Relaxed structures from a DFT study of Ta(NH2)(HF)F2 adsorbed on N-terminated ε-TaN(10-11)

They can include metastable forms and reference structures, such as a clean host or a free molecule. Learned potentials proposed many of the starting structures, and made any amorphous part.

A slab (F3H3N49Ta49), relaxed in rev-vdW-DF2 with the first 56 atoms held:
104
Lattice="10.7408 0 0 0 10.4199 0 0 0 25" pbc="T T F"
N 3.712 1.023 6
N 9.083 3.628 6
N 3.712 6.233 6
N 9.083 8.838 6
Ta 5.541 0 6.553
Ta 0.17 2.605 6.553
Ta 5.541 5.21 6.553
Ta 0.17 7.815 6.553
Ta 2.224 0 6.961
N 7.594 0.559 6.961
Ta 7.594 2.605 6.961
N 2.224 3.164 6.961
Ta 2.224 5.21 6.961
N 7.594 5.769 6.961
Ta 7.594 7.815 6.961
N 2.224 8.374 6.961
Ta 9.648 0 7.369
Ta 4.277 2.605 7.369
Ta 9.648 5.21 7.369
Ta 4.277 7.815 7.369
N 0.735 1.023 7.922
N 6.106 3.628 7.922
N 0.735 6.233 7.922
N 6.106 8.838 7.922
N 5.292 1.023 8.447
N 10.662 3.628 8.447
N 5.292 6.233 8.447
N 10.662 8.838 8.447
Ta 7.12 0 9
Ta 1.75 2.605 9
Ta 7.12 5.21 9
Ta 1.75 7.815 9
Ta 3.803 0 9.408
N 9.174 0.559 9.408
Ta 9.174 2.605 9.408
N 3.803 3.164 9.408
Ta 3.803 5.21 9.408
N 9.174 5.769 9.408
Ta 9.174 7.815 9.408
N 3.803 8.374 9.408
Ta 0.486 0 9.816
Ta 5.857 2.605 9.816
Ta 0.486 5.21 9.816
Ta 5.857 7.815 9.816
N 2.315 1.023 10.369
N 7.685 3.628 10.369
N 2.315 6.233 10.369
N 7.685 8.838 10.369
N 6.872 1.023 10.894
N 1.501 3.628 10.894
N 6.872 6.233 10.894
N 1.501 8.838 10.894
Ta 8.7 0 11.447
Ta 3.33 2.605 11.447
Ta 8.7 5.21 11.447
Ta 3.33 7.815 11.447
Ta 5.399 5.185 11.848
N 0.005 0.554 11.866
Ta 0.022 2.593 11.858
N 5.386 3.145 11.857
N 0.012 5.765 11.856
Ta 0.025 7.805 11.859
N 5.379 8.362 11.851
Ta 5.38 10.406 11.858
Ta 7.441 2.609 12.262
Ta 2.073 5.21 12.259
Ta 7.43 7.811 12.26
Ta 2.056 10.417 12.29
N 3.883 1.009 12.821
N 9.272 3.63 12.789
N 3.917 6.22 12.785
N 9.268 8.838 12.792
N 3.064 3.621 13.316
N 8.422 6.225 13.326
N 3.064 8.818 13.327
N 8.394 1.003 13.383
Ta 10.279 0.001 13.916
Ta 4.993 2.593 13.928
Ta 10.33 5.224 13.936
Ta 4.966 7.807 13.932
Ta 1.513 2.683 14.25
N 6.995 3.196 14.321
Ta 6.885 5.217 14.269
N 1.649 5.764 14.321
Ta 1.565 7.778 14.278
N 6.996 8.35 14.335
Ta 6.848 10.368 14.255
N 1.575 0.641 14.433
Ta 9.037 2.686 14.615
Ta 3.726 5.249 14.597
Ta 9.086 7.837 14.586
Ta 3.71 10.377 14.686
N 5.418 0.967 15.133
N 0.021 3.608 15.157
N 5.386 6.169 15.164
N 0.007 8.788 15.329
N 9.984 1.039 15.969
Ta 1.15 10.093 16.263
H 2.732 8.231 16.428
H 10.477 1.788 16.488
H 9.317 0.596 16.611
F 3.1 0.336 16.663
F 2.218 8.33 17.315
F 0.667 10.361 18.1

A slab (F3H3N49Ta49), relaxed in rev-vdW-DF2 with the first 56 atoms held:
104
Lattice="10.7408 0 0 0 10.4199 0 0 0 25" pbc="T T F"
N 3.712 1.023 6
N 9.083 3.628 6
N 3.712 6.233 6
N 9.083 8.838 6
Ta 5.541 0 6.553
Ta 0.17 2.605 6.553
Ta 5.541 5.21 6.553
Ta 0.17 7.815 6.553
Ta 2.224 0 6.961
N 7.594 0.559 6.961
Ta 7.594 2.605 6.961
N 2.224 3.164 6.961
Ta 2.224 5.21 6.961
N 7.594 5.769 6.961
Ta 7.594 7.815 6.961
N 2.224 8.374 6.961
Ta 9.648 0 7.369
Ta 4.277 2.605 7.369
Ta 9.648 5.21 7.369
Ta 4.277 7.815 7.369
N 0.735 1.023 7.922
N 6.106 3.628 7.922
N 0.735 6.233 7.922
N 6.106 8.838 7.922
N 5.292 1.023 8.447
N 10.662 3.628 8.447
N 5.292 6.233 8.447
N 10.662 8.838 8.447
Ta 7.12 0 9
Ta 1.75 2.605 9
Ta 7.12 5.21 9
Ta 1.75 7.815 9
Ta 3.803 0 9.408
N 9.174 0.559 9.408
Ta 9.174 2.605 9.408
N 3.803 3.164 9.408
Ta 3.803 5.21 9.408
N 9.174 5.769 9.408
Ta 9.174 7.815 9.408
N 3.803 8.374 9.408
Ta 0.486 0 9.816
Ta 5.857 2.605 9.816
Ta 0.486 5.21 9.816
Ta 5.857 7.815 9.816
N 2.315 1.023 10.369
N 7.685 3.628 10.369
N 2.315 6.233 10.369
N 7.685 8.838 10.369
N 6.872 1.023 10.894
N 1.501 3.628 10.894
N 6.872 6.233 10.894
N 1.501 8.838 10.894
Ta 8.7 0 11.447
Ta 3.33 2.605 11.447
Ta 8.7 5.21 11.447
Ta 3.33 7.815 11.447
N 0.019 0.566 11.849
Ta 5.396 5.186 11.85
N 5.384 8.358 11.843
Ta 5.389 10.4 11.847
Ta 0.023 2.598 11.856
N 5.377 3.148 11.861
N 0.017 5.771 11.854
Ta 0.025 7.812 11.854
Ta 7.428 2.614 12.26
Ta 2.072 5.203 12.272
Ta 7.439 7.808 12.26
Ta 2.07 10.408 12.29
N 3.901 1.009 12.804
N 9.273 3.633 12.793
N 3.913 6.217 12.789
N 9.271 8.844 12.791
N 8.396 1.023 13.338
N 8.435 6.232 13.341
N 3.074 8.797 13.339
N 3.009 3.581 13.357
Ta 10.276 0.045 13.879
Ta 4.972 2.599 13.939
Ta 10.35 5.232 13.938
Ta 4.996 7.803 13.909
Ta 6.867 10.387 14.241
N 6.992 3.208 14.314
Ta 6.882 5.22 14.267
N 1.655 5.817 14.323
Ta 1.522 7.825 14.277
N 7.013 8.368 14.331
N 1.605 0.518 14.363
Ta 1.55 2.594 14.436
Ta 9.05 2.686 14.591
Ta 3.728 5.234 14.601
Ta 9.095 7.886 14.595
Ta 3.754 10.369 14.659
N 5.431 0.966 15.125
N 10.708 3.641 15.152
N 5.378 6.173 15.156
N 0.015 8.89 15.268
H 9.941 1.122 15.411
Ta 1.157 10.162 16.43
F 3.239 0.044 16.641
N 1.471 1.907 16.61
H 2.36 2.086 17.089
H 0.74 2.426 17.104
F 10.34 0.066 17.5
F 1.629 8.857 17.715

A slab (F3H3N49Ta49), relaxed in rev-vdW-DF2 with the first 56 atoms held:
104
Lattice="10.7408 0 0 0 10.4199 0 0 0 25" pbc="T T F"
N 3.712 1.023 6
N 9.083 3.628 6
N 3.712 6.233 6
N 9.083 8.838 6
Ta 5.541 0 6.553
Ta 0.17 2.605 6.553
Ta 5.541 5.21 6.553
Ta 0.17 7.815 6.553
Ta 2.224 0 6.961
N 7.594 0.559 6.961
Ta 7.594 2.605 6.961
N 2.224 3.164 6.961
Ta 2.224 5.21 6.961
N 7.594 5.769 6.961
Ta 7.594 7.815 6.961
N 2.224 8.374 6.961
Ta 9.648 0 7.369
Ta 4.277 2.605 7.369
Ta 9.648 5.21 7.369
Ta 4.277 7.815 7.369
N 0.735 1.023 7.922
N 6.106 3.628 7.922
N 0.735 6.233 7.922
N 6.106 8.838 7.922
N 5.292 1.023 8.447
N 10.662 3.628 8.447
N 5.292 6.233 8.447
N 10.662 8.838 8.447
Ta 7.12 0 9
Ta 1.75 2.605 9
Ta 7.12 5.21 9
Ta 1.75 7.815 9
Ta 3.803 0 9.408
N 9.174 0.559 9.408
Ta 9.174 2.605 9.408
N 3.803 3.164 9.408
Ta 3.803 5.21 9.408
N 9.174 5.769 9.408
Ta 9.174 7.815 9.408
N 3.803 8.374 9.408
Ta 0.486 0 9.816
Ta 5.857 2.605 9.816
Ta 0.486 5.21 9.816
Ta 5.857 7.815 9.816
N 2.315 1.023 10.369
N 7.685 3.628 10.369
N 2.315 6.233 10.369
N 7.685 8.838 10.369
N 6.872 1.023 10.894
N 1.501 3.628 10.894
N 6.872 6.233 10.894
N 1.501 8.838 10.894
Ta 8.7 0 11.447
Ta 3.33 2.605 11.447
Ta 8.7 5.21 11.447
Ta 3.33 7.815 11.447
N 0.008 5.756 11.847
Ta 5.387 10.412 11.848
N 0.016 0.538 11.862
Ta 0.028 2.579 11.851
N 5.384 3.163 11.857
Ta 5.396 5.203 11.861
Ta 0.011 7.8 11.856
N 5.377 8.375 11.861
Ta 2.067 0.004 12.264
Ta 7.446 2.611 12.263
Ta 2.062 5.204 12.257
Ta 7.428 7.814 12.292
N 3.9 1.023 12.789
N 9.287 3.614 12.789
N 3.896 6.236 12.792
N 9.258 8.824 12.817
N 8.436 1.019 13.306
N 3.053 3.618 13.328
N 8.425 6.201 13.339
N 3.025 8.82 13.382
Ta 4.962 2.616 13.939
Ta 10.348 5.192 13.919
Ta 4.907 7.827 13.906
Ta 10.351 10.401 13.938
Ta 1.478 7.762 14.249
Ta 6.893 0.083 14.25
N 1.62 0.586 14.325
Ta 1.516 2.604 14.27
N 7.022 3.176 14.327
Ta 6.902 5.189 14.301
N 1.625 5.744 14.33
N 6.963 8.458 14.415
Ta 3.671 0.081 14.617
Ta 9.098 2.619 14.604
Ta 3.703 5.24 14.583
Ta 9.096 7.744 14.679
N 0.043 8.767 15.137
N 5.394 0.999 15.157
N 0.01 3.559 15.162
N 5.358 6.2 15.325
N 4.604 8.8 16.002
Ta 6.53 7.481 16.263
H 3.885 8.337 16.57
H 5.018 9.567 16.557
F 8.553 7.758 16.698
H 7.504 10.31 16.822
F 6.994 9.726 17.418
F 6.246 6.938 18.068

A slab (F3H3N49Ta49), relaxed in rev-vdW-DF2 with the first 56 atoms held:
104
Lattice="10.7408 0 0 0 10.4199 0 0 0 25" pbc="T T F"
N 3.712 1.023 6
N 9.083 3.628 6
N 3.712 6.233 6
N 9.083 8.838 6
Ta 5.541 0 6.553
Ta 0.17 2.605 6.553
Ta 5.541 5.21 6.553
Ta 0.17 7.815 6.553
Ta 2.224 0 6.961
N 7.594 0.559 6.961
Ta 7.594 2.605 6.961
N 2.224 3.164 6.961
Ta 2.224 5.21 6.961
N 7.594 5.769 6.961
Ta 7.594 7.815 6.961
N 2.224 8.374 6.961
Ta 9.648 0 7.369
Ta 4.277 2.605 7.369
Ta 9.648 5.21 7.369
Ta 4.277 7.815 7.369
N 0.735 1.023 7.922
N 6.106 3.628 7.922
N 0.735 6.233 7.922
N 6.106 8.838 7.922
N 5.292 1.023 8.447
N 10.662 3.628 8.447
N 5.292 6.233 8.447
N 10.662 8.838 8.447
Ta 7.12 0 9
Ta 1.75 2.605 9
Ta 7.12 5.21 9
Ta 1.75 7.815 9
Ta 3.803 0 9.408
N 9.174 0.559 9.408
Ta 9.174 2.605 9.408
N 3.803 3.164 9.408
Ta 3.803 5.21 9.408
N 9.174 5.769 9.408
Ta 9.174 7.815 9.408
N 3.803 8.374 9.408
Ta 0.486 0 9.816
Ta 5.857 2.605 9.816
Ta 0.486 5.21 9.816
Ta 5.857 7.815 9.816
N 2.315 1.023 10.369
N 7.685 3.628 10.369
N 2.315 6.233 10.369
N 7.685 8.838 10.369
N 6.872 1.023 10.894
N 1.501 3.628 10.894
N 6.872 6.233 10.894
N 1.501 8.838 10.894
Ta 8.7 0 11.447
Ta 3.33 2.605 11.447
Ta 8.7 5.21 11.447
Ta 3.33 7.815 11.447
N 0.01 5.754 11.845
Ta 0.018 7.798 11.847
N 5.397 8.388 11.835
N 0.007 0.542 11.862
Ta 0.026 2.579 11.85
N 5.386 3.168 11.856
Ta 5.393 5.21 11.861
Ta 5.393 10.417 11.859
Ta 2.06 0.005 12.266
Ta 7.441 2.599 12.271
Ta 2.063 5.2 12.262
Ta 7.451 7.808 12.277
N 3.898 1.026 12.806
N 9.282 3.609 12.79
N 3.888 6.236 12.787
N 9.275 8.829 12.797
N 3.056 3.62 13.346
N 8.435 6.185 13.346
N 3.034 8.832 13.335
N 8.383 0.981 13.356
Ta 4.984 2.637 13.935
Ta 10.364 5.193 13.914
Ta 4.912 7.866 13.867
Ta 10.347 10.398 13.941
Ta 1.492 7.786 14.25
N 1.625 0.588 14.317
Ta 1.503 2.599 14.267
N 7.026 3.206 14.327
Ta 6.892 5.215 14.298
N 1.635 5.765 14.336
N 6.992 8.368 14.296
Ta 6.881 0.014 14.387
Ta 3.715 0.054 14.603
Ta 9.097 2.627 14.601
Ta 3.717 5.283 14.587
Ta 9.089 7.741 14.695
N 0.048 8.772 15.129
N 5.334 1.042 15.154
N 0.01 3.565 15.157
N 5.371 6.277 15.28
Ta 6.461 7.658 16.252
F 6.784 9.694 16.523
N 8.55 7.776 16.773
H 8.865 6.952 17.298
H 8.825 8.627 17.279
F 5.992 7.034 18.032
F 7.921 5.379 18.65
H 7.129 5.902 18.619

A slab (F3H3N49Ta49), relaxed in rev-vdW-DF2 with the first 56 atoms held:
104
Lattice="10.7408 0 0 0 10.4199 0 0 0 25" pbc="T T F"
N 3.712 1.023 6
N 9.083 3.628 6
N 3.712 6.233 6
N 9.083 8.838 6
Ta 5.541 0 6.553
Ta 0.17 2.605 6.553
Ta 5.541 5.21 6.553
Ta 0.17 7.815 6.553
Ta 2.224 0 6.961
N 7.594 0.559 6.961
Ta 7.594 2.605 6.961
N 2.224 3.164 6.961
Ta 2.224 5.21 6.961
N 7.594 5.769 6.961
Ta 7.594 7.815 6.961
N 2.224 8.374 6.961
Ta 9.648 0 7.369
Ta 4.277 2.605 7.369
Ta 9.648 5.21 7.369
Ta 4.277 7.815 7.369
N 0.735 1.023 7.922
N 6.106 3.628 7.922
N 0.735 6.233 7.922
N 6.106 8.838 7.922
N 5.292 1.023 8.447
N 10.662 3.628 8.447
N 5.292 6.233 8.447
N 10.662 8.838 8.447
Ta 7.12 0 9
Ta 1.75 2.605 9
Ta 7.12 5.21 9
Ta 1.75 7.815 9
Ta 3.803 0 9.408
N 9.174 0.559 9.408
Ta 9.174 2.605 9.408
N 3.803 3.164 9.408
Ta 3.803 5.21 9.408
N 9.174 5.769 9.408
Ta 9.174 7.815 9.408
N 3.803 8.374 9.408
Ta 0.486 0 9.816
Ta 5.857 2.605 9.816
Ta 0.486 5.21 9.816
Ta 5.857 7.815 9.816
N 2.315 1.023 10.369
N 7.685 3.628 10.369
N 2.315 6.233 10.369
N 7.685 8.838 10.369
N 6.872 1.023 10.894
N 1.501 3.628 10.894
N 6.872 6.233 10.894
N 1.501 8.838 10.894
Ta 8.7 0 11.447
Ta 3.33 2.605 11.447
Ta 8.7 5.21 11.447
Ta 3.33 7.815 11.447
N 0.008 0.546 11.846
N 5.392 3.168 11.846
Ta 0.026 7.791 11.849
Ta 0.013 2.589 11.85
Ta 5.394 5.202 11.862
N 0.009 5.752 11.857
N 5.383 8.376 11.86
Ta 5.4 10.415 11.858
Ta 7.445 2.596 12.294
Ta 2.063 5.216 12.262
Ta 7.437 7.817 12.272
Ta 2.059 10.412 12.259
N 3.894 1.028 12.784
N 9.267 3.617 12.81
N 3.901 6.237 12.805
N 9.281 8.824 12.782
N 8.412 0.978 13.33
N 3.033 3.626 13.326
N 8.414 6.202 13.332
N 3.054 8.83 13.339
Ta 4.901 2.671 13.897
Ta 10.368 5.189 13.936
Ta 4.988 7.854 13.939
Ta 10.347 10.411 13.922
N 1.627 0.55 14.333
Ta 1.5 2.574 14.252
Ta 6.849 5.264 14.3
N 1.628 5.806 14.316
Ta 1.498 7.82 14.27
N 6.978 3.211 14.4
N 7.046 8.338 14.366
Ta 6.985 10.398 14.413
Ta 3.704 0.067 14.569
Ta 3.711 5.256 14.602
Ta 9.09 7.837 14.589
Ta 9.105 2.541 14.68
N 0.06 3.566 15.133
N 5.348 6.229 15.16
N 0.002 8.783 15.165
N 5.286 1.102 15.308
Ta 6.617 2.2 16.229
N 7.155 0.134 16.623
F 8.66 2.572 16.713
H 8.075 10.392 17.043
F 6.533 4.109 17.116
H 6.451 10.016 17.143
H 6.343 3.299 18.229
F 6.279 2.302 18.472
